Relaxed surfaces of Zr6ON (P-31c)

Miller indices refer to the conventional cell with roughly a = 5.7 Å, c = 10.4 Å. A slab's termination, or an adsorbate's site, needn't be the most stable one. Unless it was free, the lattice is the bulk crystal's, which may come from another functional.

A (11-22) slab (10 N, 10 O and 60 Zr atoms), relaxed in r2SCAN:
80
Lattice="9.8658 0 0 0 11.8023 0 0 0 25.4457" pbc="T T F"
Zr 4.948 0.649 7.647
Zr 8.3 0.686 7.62
Zr 1.632 0.777 7.636
Zr 6.499 6.587 7.62
Zr 9.851 6.55 7.647
Zr 3.3 6.678 7.636
N 0.044 2.262 7.661
O 3.275 2.268 7.656
O 1.658 8.169 7.656
N 4.889 8.163 7.661
Zr 8.357 3.83 7.979
Zr 4.844 3.852 8.015
Zr 6.441 9.731 7.979
Zr 0.089 9.753 8.015
Zr 1.596 3.871 8.052
Zr 3.337 9.772 8.052
Zr 3.332 2.019 10.03
Zr 9.836 2.031 10.041
Zr 6.566 2.073 10.028
Zr 1.601 7.92 10.03
Zr 4.962 7.932 10.041
Zr 8.233 7.975 10.028
N 4.939 3.655 10.208
O 8.22 3.658 10.228
O 6.579 9.559 10.228
N 9.86 9.556 10.208
Zr 3.358 5.248 10.447
Zr 6.571 5.236 10.362
Zr 1.574 11.149 10.447
Zr 8.228 11.137 10.362
Zr 9.816 5.266 10.477
Zr 4.983 11.167 10.477
Zr 4.903 3.392 12.466
Zr 8.264 3.401 12.517
Zr 0.03 9.294 12.466
Zr 6.535 9.302 12.517
Zr 1.632 3.439 12.56
Zr 3.301 9.34 12.56
O 3.297 5.012 12.723
N 9.86 5.012 12.723
O 1.636 10.914 12.723
N 4.938 10.914 12.723
Zr 3.301 0.685 12.886
Zr 6.535 0.722 12.928
Zr 1.632 6.586 12.886
Zr 8.264 6.623 12.928
Zr 0.03 0.731 12.98
Zr 4.903 6.632 12.98
Zr 3.358 4.777 14.999
Zr 9.816 4.759 14.969
Zr 1.574 10.678 14.999
Zr 4.983 10.66 14.969
Zr 6.571 4.789 15.084
Zr 8.228 10.69 15.084
O 6.579 0.466 15.218
N 9.86 0.469 15.238
N 4.939 6.37 15.238
O 8.22 6.367 15.218
Zr 8.233 2.05 15.418
Zr 1.601 2.104 15.415
Zr 4.962 2.093 15.404
Zr 3.332 8.006 15.415
Zr 6.566 7.951 15.418
Zr 9.836 7.994 15.404
Zr 0.089 0.272 17.431
Zr 3.337 0.253 17.394
Zr 1.596 6.154 17.394
Zr 4.844 6.173 17.431
Zr 6.441 0.293 17.467
Zr 8.357 6.195 17.467
O 1.658 1.856 17.789
N 4.889 1.861 17.785
Zr 3.3 3.347 17.81
Zr 6.499 3.438 17.825
Zr 9.851 3.475 17.799
N 0.044 7.762 17.785
O 3.275 7.757 17.789
Zr 1.632 9.248 17.81
Zr 8.3 9.339 17.825
Zr 4.948 9.376 17.799

A (10-10) slab (6 N, 6 O and 36 Zr atoms), relaxed in r2SCAN:
48
Lattice="5.696 0 0 0 10.3369 0 0 0 28.1544" pbc="T T F"
Zr 1.755 1.387 7.621
Zr 3.941 3.781 7.621
Zr 1.774 6.585 7.595
Zr 3.922 8.92 7.595
O 0 7.753 7.717
N 2.848 2.584 9.076
Zr 4.668 6.363 9.088
N 2.848 7.753 9.091
Zr 1.028 9.143 9.088
Zr 4.722 1.254 9.202
Zr 0.974 3.915 9.202
Zr 1.896 1.321 10.755
O 0 2.584 10.807
Zr 3.8 3.848 10.755
Zr 1.934 6.482 10.775
Zr 3.762 9.024 10.775
O 2.848 7.753 12.425
Zr 4.8 1.271 12.459
Zr 0.896 3.897 12.459
Zr 4.743 6.438 12.472
Zr 0.953 9.067 12.472
Zr 1.861 6.451 14.032
Zr 3.835 9.054 14.032
Zr 1.861 1.283 14.122
N 0 2.584 14.085
Zr 3.835 3.886 14.122
N 0 7.753 14.069
Zr 4.743 1.269 15.683
O 2.848 2.584 15.729
Zr 0.953 3.899 15.683
Zr 4.8 6.44 15.696
Zr 0.896 9.065 15.696
O 0 7.753 17.347
Zr 1.934 1.313 17.379
Zr 3.762 3.855 17.379
Zr 1.896 6.489 17.399
Zr 3.8 9.016 17.399
Zr 4.722 6.422 18.953
Zr 0.974 9.083 18.953
Zr 4.668 1.194 19.066
N 2.848 2.584 19.063
Zr 1.028 3.974 19.066
N 2.848 7.753 19.078
O 0 2.584 20.437
Zr 1.755 6.556 20.533
Zr 3.941 8.949 20.533
Zr 1.774 1.417 20.56
Zr 3.922 3.752 20.56

A (0001) slab (4 N, 4 O and 24 Zr atoms), relaxed in r2SCAN:
32
Lattice="5.696 0 0 0 9.8658 0 0 0 25.3369" pbc="T T F"
N 2.797 4.876 7.888
O 2.776 8.286 7.857
Zr 3.696 6.567 8.611
Zr 3.76 3.32 8.789
Zr 0.991 4.912 8.826
Zr 3.764 9.824 8.824
Zr 0.951 1.626 8.944
Zr 0.978 8.253 8.872
Zr 4.695 4.972 11.324
Zr 1.894 6.524 11.325
Zr 4.783 8.242 11.332
Zr 1.861 0.04 11.376
Zr 4.746 1.608 11.361
Zr 1.958 3.301 11.36
O 0.005 6.58 12.648
N 0 0.001 12.679
O 2.843 1.647 12.688
N 2.848 4.934 12.658
Zr 3.849 0.039 14.013
Zr 0.954 1.592 14.011
Zr 3.761 3.309 14.005
Zr 0.987 4.973 13.961
Zr 3.798 6.541 13.976
Zr 0.89 8.234 13.977
Zr 1.897 6.559 16.393
Zr 1.87 3.32 16.465
Zr 4.78 4.891 16.513
Zr 4.785 8.253 16.548
Zr 1.857 9.845 16.511
Zr 4.848 1.634 16.726
N 0.051 9.809 17.449
O 0.072 3.353 17.48

A (10-11) slab (6 N, 6 O and 36 Zr atoms), relaxed in r2SCAN:
48
Lattice="5.696 0 0 2.848 11.4536 0 0 0 27.9446" pbc="T T F"
Zr 3.836 2.019 7.709
Zr 7.469 10.555 8.025
Zr 6.68 7.489 8.403
N 2.848 0.22 8.457
Zr 1.78 4.327 8.719
Zr 0.945 1.295 8.994
O 5.703 5.678 9.122
Zr 4.778 9.791 9.235
Zr 3.758 6.709 9.688
O 2.81 10.927 9.924
Zr 4.693 3.748 10.003
Zr 3.792 0.713 10.526
N 2.812 4.866 10.579
Zr 7.654 9.061 10.851
Zr 6.656 6.067 11.183
Zr 1.897 2.999 11.536
Zr 3.741 11.403 11.942
Zr 4.715 8.339 12.312
Zr 3.719 5.352 12.64
N 2.868 9.528 12.876
Zr 4.726 2.273 13.089
Zr 6.701 10.694 13.488
O 2.847 3.466 13.597
Zr 7.591 7.67 13.749
Zr 6.649 4.615 14.195
O 5.697 8.819 14.347
Zr 1.843 1.591 14.456
Zr 3.818 10.011 14.856
N 5.676 2.756 15.069
Zr 4.825 6.932 15.304
Zr 3.829 3.946 15.632
Zr 4.803 0.881 16.003
Zr 6.647 9.285 16.408
Zr 1.888 6.217 16.762
Zr 0.89 3.224 17.094
Zr 1.904 0.118 17.418
N 5.732 7.418 17.366
Zr 3.851 8.537 17.942
O 5.734 1.358 18.021
Zr 4.786 5.576 18.256
Zr 3.766 2.494 18.709
O 2.841 6.606 18.822
Zr 7.599 10.989 18.951
Zr 6.764 7.958 19.226
N 2.848 0.611 19.488
Zr 1.864 4.795 19.542
Zr 1.075 1.73 19.92
Zr 4.708 10.265 20.236

A (11-23) slab (10 N, 10 O and 60 Zr atoms), relaxed in r2SCAN:
80
Lattice="9.8658 0 0 -4.9329 13.4109 0 0 0 25.1536" pbc="T T F"
N 0.023 2.1 7.621
O 3.289 2.085 7.599
Zr 8.399 3.753 7.741
Zr 4.933 0.487 7.846
Zr 1.622 0.615 7.818
Zr 8.274 0.566 7.822
Zr 1.592 3.706 7.797
Zr 4.832 3.772 7.79
O -3.283 9.588 8.613
N -0.038 9.578 8.614
Zr 1.502 11.206 8.641
Zr -1.601 11.241 8.738
Zr 5.028 11.239 8.685
Zr 1.57 8.002 8.834
Zr 4.95 7.973 8.849
Zr -1.636 8.097 8.822
Zr -0.059 5.529 9.835
Zr 3.359 5.476 9.814
Zr 6.56 5.499 9.778
Zr 6.584 2.281 9.919
N 4.939 3.835 9.896
O 8.223 3.87 9.919
Zr -0.023 2.241 9.987
Zr 3.334 2.195 9.962
Zr 3.295 13.004 10.73
Zr -3.355 13.022 10.813
Zr 0.049 13.057 10.833
O 1.643 11.425 10.885
N 4.924 11.414 10.879
Zr -3.34 9.772 10.998
Zr 0.048 9.766 10.985
Zr 3.303 9.819 10.959
Zr 1.632 7.25 11.922
Zr -1.594 7.265 11.981
Zr 4.898 7.293 12.007
Zr 4.89 3.996 12.1
Zr 8.276 4.024 12.149
N 0.011 5.65 12.082
O 3.287 5.65 12.076
Zr 1.633 4.074 12.176
Zr 3.3 1.369 12.978
Zr 6.523 1.419 13.005
Zr 0.043 1.448 13.054
Zr 4.968 11.562 13.147
O -3.287 13.205 13.078
N -0.011 13.204 13.072
Zr -1.632 11.604 13.232
Zr 1.594 11.589 13.173
Zr -3.303 9.035 14.195
Zr -0.048 9.088 14.168
Zr 3.34 9.082 14.156
Zr -0.049 5.797 14.321
Zr 3.355 5.832 14.341
O -1.643 7.43 14.269
N 4.942 7.44 14.275
Zr 6.571 5.85 14.424
O 6.576 1.573 15.235
Zr 1.599 3.248 15.191
Zr 4.956 3.202 15.166
Zr 8.215 3.162 15.235
N -0.006 1.608 15.258
Zr 0.059 13.325 15.318
Zr -3.359 13.378 15.34
Zr 3.306 13.356 15.376
Zr 1.636 10.757 16.332
Zr -1.57 10.852 16.319
Zr 4.916 10.882 16.305
Zr 1.601 7.614 16.416
Zr -1.502 7.648 16.513
Zr 4.838 7.615 16.469
N 0.038 9.276 16.539
O 3.283 9.267 16.541
Zr 3.311 4.828 17.336
Zr 6.524 4.878 17.331
Zr 0 4.956 17.307
Zr 0.101 1.671 17.364
Zr 3.341 1.738 17.356
Zr 6.4 1.691 17.413
N 4.909 3.344 17.533
O 1.644 3.359 17.555
